Relaxed surfaces of TaO (Pm-3m)

Miller indices refer to the conventional cell with roughly a = 4.2 Å. A slab's termination, or an adsorbate's site, needn't be the most stable one. Unless it was free, the lattice is the bulk crystal's, which may come from another functional.

A (100) slab (9 O and 9 Ta atoms), relaxed in RPBE with the first 9 atoms held:
18
Lattice="4.2575 0 0 0 4.2575 0 0 0 25.5438" pbc="T T F"
O 2.129 0 6.201
O 0 2.129 6.201
Ta 2.129 2.129 6.342
Ta 2.129 0 8.258
Ta 0 2.129 8.258
O 0 0 8.394
O 2.129 0 10.458
O 0 2.129 10.458
Ta 2.129 2.129 10.458
O 0 0 12.619
Ta 2.129 0 12.557
Ta 0 2.129 12.557
O 2.129 0 14.697
O 0 2.129 14.697
Ta 2.129 2.129 14.824
Ta 2.129 0 16.773
Ta 0 2.129 16.773
O 0 0 17.145

A (100) slab (9 O and 9 Ta atoms), relaxed in RPBE with the first 9 atoms held:
18
Lattice="4.2575 0 0 0 4.2575 0 0 0 25.5438" pbc="T T F"
O 0 0 5.883
Ta 2.129 0 6.252
Ta 0 2.129 6.252
Ta 2.129 2.129 8.206
O 2.129 0 8.327
O 0 2.129 8.327
O 0 0 10.458
Ta 2.129 0 10.458
Ta 0 2.129 10.458
Ta 2.129 2.129 12.513
O 2.129 0 12.578
O 0 2.129 12.578
O 0 0 14.623
Ta 2.129 0 14.771
Ta 0 2.129 14.771
Ta 2.129 2.129 16.683
O 2.129 0 16.828
O 0 2.129 16.828

A (100) slab with H added as an adsorbate (1 H, 18 O and 18 Ta atoms), relaxed in RPBE with the first 18 atoms held:
37
Lattice="4.2575 4.2575 0 -4.2575 4.2575 0 0 0 25.5438" pbc="T T F"
O 0 2.129 6.201
O -2.129 4.258 6.201
O 2.129 4.258 6.201
O 0 6.386 6.201
Ta -2.129 2.129 6.342
Ta 2.129 2.129 6.342
Ta 0 2.129 8.258
Ta -2.129 4.258 8.258
Ta 2.129 4.258 8.258
Ta 0 6.386 8.258
O 0 0 8.394
O 0 4.258 8.394
Ta -2.129 2.129 10.458
O 0 2.129 10.458
Ta 2.129 2.129 10.458
O -2.129 4.258 10.458
O 2.129 4.258 10.458
O 0 6.386 10.458
Ta 0 2.129 12.56
Ta -2.129 4.257 12.557
O 0 4.26 12.625
Ta 2.129 4.258 12.557
Ta 0 6.386 12.57
O 0 8.513 12.625
O 0 2.129 14.676
O -2.13 4.258 14.708
O 2.128 4.257 14.708
O 0 6.386 14.691
Ta -2.075 2.129 14.859
Ta 2.076 2.129 14.859
Ta 0 6.386 16.732
Ta -2.128 4.258 16.774
Ta 2.129 4.257 16.774
Ta 0 2.129 17.007
O 0 4.313 17.165
O 0 8.459 17.165
H 0 2.129 18.813

A (100) slab with H added as an adsorbate (1 H, 18 O and 18 Ta atoms), relaxed in RPBE with the first 18 atoms held:
37
Lattice="4.2575 4.2575 0 -4.2575 4.2575 0 0 0 25.5438" pbc="T T F"
O 0 2.129 6.201
O -2.129 4.258 6.201
O 2.129 4.258 6.201
O 0 6.386 6.201
Ta -2.129 2.129 6.342
Ta 2.129 2.129 6.342
Ta 0 2.129 8.258
Ta -2.129 4.258 8.258
Ta 2.129 4.258 8.258
Ta 0 6.386 8.258
O 0 0 8.394
O 0 4.258 8.394
Ta -2.129 2.129 10.458
O 0 2.129 10.458
Ta 2.129 2.129 10.458
O -2.129 4.258 10.458
O 2.129 4.258 10.458
O 0 6.386 10.458
O 0.003 0.003 12.621
Ta -0.006 2.132 12.564
Ta -2.125 4.251 12.564
O 0.003 4.26 12.627
Ta 2.132 4.26 12.555
Ta 0.002 6.389 12.555
O -0.017 2.137 14.731
O -2.121 4.24 14.731
O 2.145 4.249 14.673
O -0.008 6.402 14.673
Ta 2.107 2.107 14.834
Ta -2.107 2.151 14.829
Ta 2.123 4.296 16.719
Ta 0.039 6.381 16.719
Ta 0.118 2.14 16.861
O 4.172 4.172 16.944
Ta -2.118 4.375 16.861
O 0.009 4.267 17.193
H 1.299 1.299 18.258

A (100) slab with OH added as an adsorbate (1 H, 19 O and 18 Ta atoms), relaxed in RPBE with the first 18 atoms held:
38
Lattice="4.2575 4.2575 0 -4.2575 4.2575 0 0 0 25.5438" pbc="T T F"
O 0 2.129 6.201
O -2.129 4.258 6.201
O 2.129 4.258 6.201
O 0 6.386 6.201
Ta -2.129 2.129 6.342
Ta 2.129 2.129 6.342
Ta 0 2.129 8.258
Ta -2.129 4.258 8.258
Ta 2.129 4.258 8.258
Ta 0 6.386 8.258
O 0 0 8.394
O 0 4.258 8.394
Ta -2.129 2.129 10.458
O 0 2.129 10.458
Ta 2.129 2.129 10.458
O -2.129 4.258 10.458
O 2.129 4.258 10.458
O 0 6.386 10.458
O 0 0 12.619
Ta 0.001 2.129 12.556
Ta -2.13 4.258 12.565
O -0.001 4.258 12.618
Ta 2.129 4.258 12.567
Ta 0.001 6.386 12.556
O -0.001 2.132 14.686
O -2.131 4.258 14.719
O 2.13 4.258 14.675
O -0.001 6.383 14.686
Ta -2.13 2.184 14.853
Ta -2.13 6.331 14.853
Ta 0.002 2.133 16.748
Ta 2.13 4.258 16.717
Ta 0.002 6.382 16.748
Ta -2.133 4.258 17.06
O 0.067 4.258 17.15
O 4.192 4.258 17.178
O -2.032 4.258 19.013
H -2.764 4.258 19.644

A (100) slab with OH added as an adsorbate (1 H, 19 O and 18 Ta atoms), relaxed in RPBE with the first 18 atoms held:
38
Lattice="4.2575 4.2575 0 -4.2575 4.2575 0 0 0 25.5438" pbc="T T F"
O 0 2.129 6.201
O -2.129 4.258 6.201
O 2.129 4.258 6.201
O 0 6.386 6.201
Ta -2.129 2.129 6.342
Ta 2.129 2.129 6.342
Ta 0 2.129 8.258
Ta -2.129 4.258 8.258
Ta 2.129 4.258 8.258
Ta 0 6.386 8.258
O 0 0 8.394
O 0 4.258 8.394
Ta -2.129 2.129 10.458
O 0 2.129 10.458
Ta 2.129 2.129 10.458
O -2.129 4.258 10.458
O 2.129 4.258 10.458
O 0 6.386 10.458
O 0.005 0.004 12.624
Ta -0.001 2.131 12.565
Ta -2.125 4.255 12.565
O 0.004 4.26 12.626
Ta 2.133 4.252 12.552
Ta -0.004 6.39 12.552
O -0.011 2.137 14.734
O -2.118 4.244 14.734
O 2.14 4.247 14.668
O -0.008 6.397 14.667
Ta -2.107 2.149 14.847
Ta -2.147 6.366 14.843
Ta 2.121 4.305 16.716
Ta 0.05 6.378 16.715
Ta 0.06 2.128 16.86
Ta -2.127 4.315 16.859
O -0.077 8.436 16.956
O 0.014 4.27 17.208
O -2.95 5.555 18.533
H -3.449 5.054 19.202

A (100) slab (18 O and 18 Ta atoms), relaxed in RPBE with the first 18 atoms held:
36
Lattice="4.2575 4.2575 0 -4.2575 4.2575 0 0 0 25.5438" pbc="T T F"
O 0 2.129 6.201
O -2.129 4.258 6.201
O 2.129 4.258 6.201
O 0 6.386 6.201
Ta -2.129 2.129 6.342
Ta 2.129 2.129 6.342
Ta 0 2.129 8.258
Ta -2.129 4.258 8.258
Ta 2.129 4.258 8.258
Ta 0 6.386 8.258
O 0 0 8.394
O 0 4.258 8.394
Ta -2.129 2.129 10.458
O 0 2.129 10.458
Ta 2.129 2.129 10.458
O -2.129 4.258 10.458
O 2.129 4.258 10.458
O 0 6.386 10.458
O 0 0 12.625
Ta 0 2.129 12.558
Ta -2.128 4.258 12.558
O 0.001 4.258 12.625
Ta 2.129 4.258 12.559
Ta 0 6.386 12.558
O 0 2.129 14.703
O -2.128 4.258 14.703
O 2.129 4.258 14.703
O 0 6.386 14.703
Ta -2.128 2.129 14.834
Ta 2.129 2.129 14.834
Ta 0 2.129 16.776
Ta -2.126 4.258 16.776
Ta 2.131 4.258 16.777
Ta 0 6.386 16.776
O -4.254 4.258 17.134
O 0.003 4.258 17.134

A (100) slab with CO added as an adsorbate (1 C, 19 O and 18 Ta atoms), relaxed in RPBE with the first 18 atoms held:
38
Lattice="4.2575 4.2575 0 -4.2575 4.2575 0 0 0 25.5438" pbc="T T F"
O 0 2.129 6.201
O -2.129 4.258 6.201
O 2.129 4.258 6.201
O 0 6.386 6.201
Ta -2.129 2.129 6.342
Ta 2.129 2.129 6.342
Ta 0 2.129 8.258
Ta -2.129 4.258 8.258
Ta 2.129 4.258 8.258
Ta 0 6.386 8.258
O 0 0 8.394
O 0 4.258 8.394
Ta -2.129 2.129 10.458
O 0 2.129 10.458
Ta 2.129 2.129 10.458
O -2.129 4.258 10.458
O 2.129 4.258 10.458
O 0 6.386 10.458
Ta -0.017 2.122 12.567
O -4.251 4.251 12.604
Ta -2.123 4.256 12.562
O 0.006 4.251 12.587
Ta 2.135 4.274 12.567
Ta 0.001 6.38 12.562
Ta -2.111 2.111 14.725
O 0 2.149 14.714
O -2.125 4.236 14.701
O 2.108 4.257 14.714
O 0.021 6.382 14.701
Ta -2.126 6.383 14.766
O -0.023 4.281 16.7
Ta 0.099 2.118 16.826
Ta 2.14 4.158 16.826
Ta -2.134 4.369 16.811
Ta -0.112 6.391 16.811
O -0.008 0.008 17.17
C -2.01 6.267 17.89
O 1.335 2.923 18.472

A (100) slab (6 O and 6 Ta atoms), relaxed in RPBE with the first 6 atoms held:
12
Lattice="4.2575 0 0 0 4.2575 0 0 0 21.2863" pbc="T T F"
O 0 0 9.579
Ta 2.129 0 9.579
Ta 0 2.129 9.579
O 2.129 0 11.708
O 0 2.129 11.708
Ta 2.129 2.129 11.708
O 2.129 0 7.507
O 0 2.129 7.507
Ta 2.129 2.129 7.645
Ta 2.129 0 13.751
Ta 0 2.129 13.751
O 0 0 14.063

A (100) slab (6 O and 6 Ta atoms), relaxed in RPBE with the first 6 atoms held:
12
Lattice="4.2575 0 0 0 4.2575 0 0 0 21.2863" pbc="T T F"
O 2.129 0 6.257
O 0 2.129 6.257
Ta 2.129 2.129 6.395
O 0 0 8.329
Ta 2.129 0 8.329
Ta 0 2.129 8.329
O 2.129 0 10.515
O 0 2.129 10.515
Ta 2.129 2.129 10.645
Ta 2.129 0 12.583
Ta 0 2.129 12.583
O 0 0 12.936

A (100) slab (6 O and 6 Ta atoms), relaxed in RPBE with the first 6 atoms held:
12
Lattice="4.2575 0 0 0 4.2575 0 0 0 21.2863" pbc="T T F"
O 0 0 5.973
Ta 2.129 0 6.285
Ta 0 2.129 6.285
O 2.129 0 8.329
O 0 2.129 8.329
Ta 2.129 2.129 8.329
O 0 0 10.401
Ta 2.129 0 10.564
Ta 0 2.129 10.564
Ta 2.129 2.129 12.47
O 2.129 0 12.616
O 0 2.129 12.616

A (100) slab with N added as an adsorbate (1 N, 12 O and 12 Ta atoms), relaxed in RPBE with the first 12 atoms held:
25
Lattice="4.2575 4.2575 0 -4.2575 4.2575 0 0 0 21.2863" pbc="T T F"
O 0 2.129 6.257
O -2.129 4.258 6.257
O 2.129 4.258 6.257
O 0 6.386 6.257
Ta -2.129 2.129 6.395
Ta 2.129 2.129 6.395
O 0 0 8.329
Ta 0 2.129 8.329
Ta -2.129 4.258 8.329
O 0 4.258 8.329
Ta 2.129 4.258 8.329
Ta 0 6.386 8.329
O 0.016 2.129 10.504
O 2.129 4.241 10.504
O -2.129 4.274 10.504
O -0.016 6.386 10.504
Ta -2.129 2.129 10.629
Ta 2.129 2.129 10.614
Ta -0.121 2.129 12.609
Ta -2.129 4.137 12.609
Ta 2.129 4.378 12.609
Ta 0.121 6.386 12.609
O 0 0 13.023
O 0 4.258 13.023
N -2.129 2.129 13.638

A (100) slab (12 O and 12 Ta atoms), relaxed in RPBE with the first 12 atoms held:
24
Lattice="4.2575 4.2575 0 -4.2575 4.2575 0 0 0 21.2863" pbc="T T F"
O 0 2.129 6.257
O -2.129 4.258 6.257
O 2.129 4.258 6.257
O 0 6.386 6.257
Ta -2.129 2.129 6.395
Ta 2.129 2.129 6.395
O 0 0 8.329
Ta 0 2.129 8.329
Ta -2.129 4.258 8.329
O 0 4.258 8.329
Ta 2.129 4.258 8.329
Ta 0 6.386 8.329
O 0 2.129 10.513
O -2.129 4.258 10.513
O 2.129 4.257 10.513
O 0 6.386 10.513
Ta -2.129 2.129 10.646
Ta 2.129 2.129 10.645
Ta 0 2.129 12.583
Ta -2.129 4.257 12.583
Ta 2.129 4.258 12.583
Ta 0 6.386 12.583
O 0 0 12.93
O 0 4.258 12.93

A (100) slab with H added as an adsorbate (1 H, 12 O and 12 Ta atoms), relaxed in RPBE with the first 12 atoms held:
25
Lattice="4.2575 4.2575 0 -4.2575 4.2575 0 0 0 21.2863" pbc="T T F"
O 0 2.129 6.257
O -2.129 4.258 6.257
O 2.129 4.258 6.257
O 0 6.386 6.257
Ta -2.129 2.129 6.395
Ta 2.129 2.129 6.395
O 0 0 8.329
Ta 0 2.129 8.329
Ta -2.129 4.258 8.329
O 0 4.258 8.329
Ta 2.129 4.258 8.329
Ta 0 6.386 8.329
O 0 2.129 10.483
O -2.132 4.257 10.517
O 2.126 4.258 10.517
O -0.001 6.386 10.501
Ta -2.078 2.129 10.673
Ta 2.076 2.129 10.673
Ta 0 6.386 12.539
Ta -2.131 4.259 12.574
Ta 2.127 4.256 12.574
Ta -0.007 2.129 12.802
O 0.001 4.312 12.966
O 0.001 8.461 12.966
H -0.011 2.129 14.61

A (100) slab with H added as an adsorbate (1 H, 12 O and 12 Ta atoms), relaxed in RPBE with the first 12 atoms held:
25
Lattice="4.2575 4.2575 0 -4.2575 4.2575 0 0 0 21.2863" pbc="T T F"
O 0 2.129 6.257
O -2.129 4.258 6.257
O 2.129 4.258 6.257
O 0 6.386 6.257
Ta -2.129 2.129 6.395
Ta 2.129 2.129 6.395
O 0 0 8.329
Ta 0 2.129 8.329
Ta -2.129 4.258 8.329
O 0 4.258 8.329
Ta 2.129 4.258 8.329
Ta 0 6.386 8.329
O -0.015 2.135 10.542
O -2.123 4.243 10.542
O 2.143 4.252 10.483
O -0.006 6.401 10.483
Ta 2.11 2.11 10.646
Ta -2.104 2.153 10.643
Ta 2.128 4.293 12.523
Ta 0.035 6.385 12.523
Ta 0.121 2.141 12.664
O 4.175 4.175 12.74
Ta -2.116 4.379 12.664
O 0.013 4.27 12.999
H 1.287 1.287 14.071

A (100) slab with OH added as an adsorbate (1 H, 13 O and 12 Ta atoms), relaxed in RPBE with the first 12 atoms held:
26
Lattice="4.2575 4.2575 0 -4.2575 4.2575 0 0 0 21.2863" pbc="T T F"
O 0 2.129 6.257
O -2.129 4.258 6.257
O 2.129 4.258 6.257
O 0 6.386 6.257
Ta -2.129 2.129 6.395
Ta 2.129 2.129 6.395
O 0 0 8.329
Ta 0 2.129 8.329
Ta -2.129 4.258 8.329
O 0 4.258 8.329
Ta 2.129 4.258 8.329
Ta 0 6.386 8.329
O -0.002 2.131 10.496
O -2.133 4.258 10.527
O 2.129 4.258 10.486
O -0.002 6.384 10.496
Ta -2.131 2.183 10.671
Ta -2.131 6.332 10.671
Ta 2.129 4.258 12.525
Ta 0 2.131 12.553
Ta 0 6.384 12.553
Ta -2.13 4.258 12.85
O 0.065 4.258 12.958
O 4.191 4.258 12.984
O -2.042 4.258 14.809
H -2.775 4.258 15.438

A (100) slab with OH added as an adsorbate (1 H, 13 O and 12 Ta atoms), relaxed in RPBE with the first 12 atoms held:
26
Lattice="4.2575 4.2575 0 -4.2575 4.2575 0 0 0 21.2863" pbc="T T F"
O 0 2.129 6.257
O -2.129 4.258 6.257
O 2.129 4.258 6.257
O 0 6.386 6.257
Ta -2.129 2.129 6.395
Ta 2.129 2.129 6.395
O 0 0 8.329
Ta 0 2.129 8.329
Ta -2.129 4.258 8.329
O 0 4.258 8.329
Ta 2.129 4.258 8.329
Ta 0 6.386 8.329
O -0.009 2.139 10.479
O -2.118 4.248 10.479
O 2.138 4.246 10.544
O -0.011 6.395 10.543
Ta 2.151 2.151 10.662
Ta 2.11 6.367 10.658
Ta 0.045 2.123 12.522
Ta -2.134 4.303 12.522
Ta 2.13 4.315 12.663
Ta 0.058 6.388 12.662
O -0.076 4.181 12.765
O 0.016 0.016 13.017
O 1.311 5.566 14.337
H 0.819 5.075 15.019
